Relaxed structures: P-3m1 BaMg2P2(0001) on Fd-3m Si(111)

3 cells of BaMg2P2(0001) on 4 of Si(111), with [01-10] along [10-1]; the film is strained by +1.9% and +1.9% in the plane and −1.0% along its normal. The learned potential PET-MAD placed the film on the substrate, for up to three pairs of terminations. DFT then relaxed up to 6 Å on each side of the interface, with the rest of the substrate held and the rest of the film rigid, and the same atoms of each slab alone.

The interface (9 Ba, 4 H, 18 Mg, 18 P and 64 Si atoms), relaxed in r2SCAN+rVV10:
113
Lattice="7.6806 0 0 -3.8403 6.6516 0 0 0 60.48" pbc="T T F"
H 0.012 0.006 6.87
H 3.852 0.006 6.87
H -1.909 3.332 6.87
H 1.932 3.332 6.87
Si 0.009 0.004 8.364
Si 3.849 0.004 8.364
Si -1.912 3.33 8.364
Si 1.929 3.33 8.364
Si 1.928 1.111 9.12
Si 5.768 1.111 9.12
Si 0.008 4.437 9.12
Si 3.848 4.437 9.12
Si 1.929 1.112 11.469
Si 5.77 1.112 11.469
Si 0.009 4.438 11.469
Si 3.85 4.438 11.469
Si 0.01 2.22 12.248
Si 3.85 2.22 12.248
Si -1.911 5.546 12.248
Si 1.93 5.546 12.248
Si 0 2.217 14.595
Si 3.84 2.217 14.595
Si -1.92 5.543 14.595
Si 1.92 5.543 14.595
Si 0 0 15.379
Si 3.84 0 15.379
Si -1.92 3.326 15.379
Si 1.92 3.326 15.379
Si 0 0 17.731
Si 3.84 0 17.731
Si -1.92 3.326 17.731
Si 1.92 3.326 17.731
Si 1.92 1.109 18.515
Si 5.76 1.109 18.515
Si 0 4.434 18.515
Si 3.84 4.434 18.515
Si 1.92 1.109 20.866
Si 5.76 1.109 20.866
Si 0 4.434 20.866
Si 3.84 4.434 20.866
Si 0 2.217 21.65
Si 3.84 2.217 21.65
Si -1.92 5.543 21.65
Si 1.92 5.543 21.65
Si 0 2.217 24.002
Si 3.84 2.217 24.002
Si -1.92 5.543 24.002
Si 1.92 5.543 24.002
Si 0 0 24.786
Si 3.84 0 24.786
Si -1.92 3.326 24.786
Si 1.92 3.326 24.786
Si 0.004 6.641 27.097
Si 3.828 6.649 27.129
Si 1.908 3.273 27.179
Si -1.92 3.365 27.166
Si 5.739 1.12 27.844
Si 3.796 4.45 27.943
Si 0.028 4.469 27.95
Si 1.934 1.016 27.958
Si 5.797 1.259 30.146
Si 1.983 0.984 30.328
Si 3.749 4.448 30.322
Si 0.087 4.477 30.316
Si 0.105 2.228 30.859
Si 3.863 2.21 31.095
Si -1.925 5.303 31.223
Si 1.903 5.808 31.191
Mg 3.167 0.459 33.094
Mg 3.188 3.976 33.127
Mg -0.592 2.208 33.243
P -1.918 4.648 33.524
P 1.903 6.401 33.493
P 1.814 2.207 34.417
Ba 0.542 4.496 35.918
Ba -3.292 6.564 35.917
Ba 4.42 2.203 36.054
P -0.719 2.205 38.026
P 3.122 4.422 38.026
P -0.719 6.64 38.026
Mg 1.841 2.204 38.778
Mg -2 4.421 38.778
Mg 1.84 6.638 38.778
Mg -0.722 2.204 40.63
Mg 3.118 4.421 40.63
Mg -0.722 6.638 40.63
P 1.839 2.204 41.382
P -2.001 4.421 41.382
P 1.839 6.638 41.382
Ba 4.4 2.205 43.458
Ba 0.56 4.422 43.458
Ba -3.281 6.639 43.458
P -0.719 2.205 45.531
P 3.122 4.422 45.531
P -0.719 6.64 45.531
Mg 1.841 2.204 46.284
Mg -2 4.421 46.284
Mg 1.84 6.638 46.284
Mg -0.722 2.204 48.135
Mg 3.118 4.421 48.135
Mg -0.722 6.638 48.135
P 1.839 2.204 48.887
P -2.001 4.421 48.887
P 1.839 6.638 48.887
Ba 4.398 2.205 50.941
Ba 0.558 4.422 50.941
Ba -3.283 6.639 50.941
P -0.726 2.202 53.088
P 3.115 4.419 53.088
P -0.725 6.636 53.088
Mg 1.833 2.203 53.612
Mg -2.008 4.42 53.612
Mg 1.833 6.637 53.612

The strained slab of P-3m1 BaMg2P2(0001) alone (9 Ba, 18 Mg and 18 P atoms), relaxed in r2SCAN+rVV10:
45
Lattice="7.6806 0 0 -3.8403 6.6516 0 0 0 33.6" pbc="T T F"
Mg -0.728 2.211 6.646
Mg 3.113 4.428 6.648
Mg -0.728 6.646 6.647
P 1.833 2.208 7.169
P -2.007 4.426 7.169
P 1.833 6.642 7.169
Ba 4.394 2.208 9.316
Ba 0.553 4.425 9.313
Ba -3.287 6.644 9.313
P -0.724 2.21 11.368
P 3.116 4.428 11.368
P -0.724 6.645 11.368
Mg 1.835 2.209 12.12
Mg -2.005 4.426 12.12
Mg 1.835 6.644 12.12
Mg -0.727 2.209 13.971
Mg 3.113 4.426 13.971
Mg -0.727 6.644 13.971
P 1.834 2.209 14.723
P -2.006 4.426 14.723
P 1.834 6.644 14.723
Ba 4.395 2.21 16.799
Ba 0.554 4.427 16.799
Ba -3.286 6.644 16.799
P -0.724 2.21 18.873
P 3.116 4.428 18.873
P -0.724 6.645 18.873
Mg 1.835 2.209 19.625
Mg -2.005 4.426 19.625
Mg 1.835 6.644 19.625
Mg -0.727 2.209 21.476
Mg 3.113 4.426 21.476
Mg -0.727 6.644 21.476
P 1.834 2.209 22.229
P -2.006 4.426 22.229
P 1.834 6.644 22.229
Ba 4.393 2.21 24.283
Ba 0.552 4.427 24.283
Ba -3.288 6.644 24.283
P -0.731 2.207 26.429
P 3.109 4.424 26.429
P -0.731 6.641 26.429
Mg 1.827 2.208 26.954
Mg -2.013 4.425 26.954
Mg 1.827 6.642 26.954
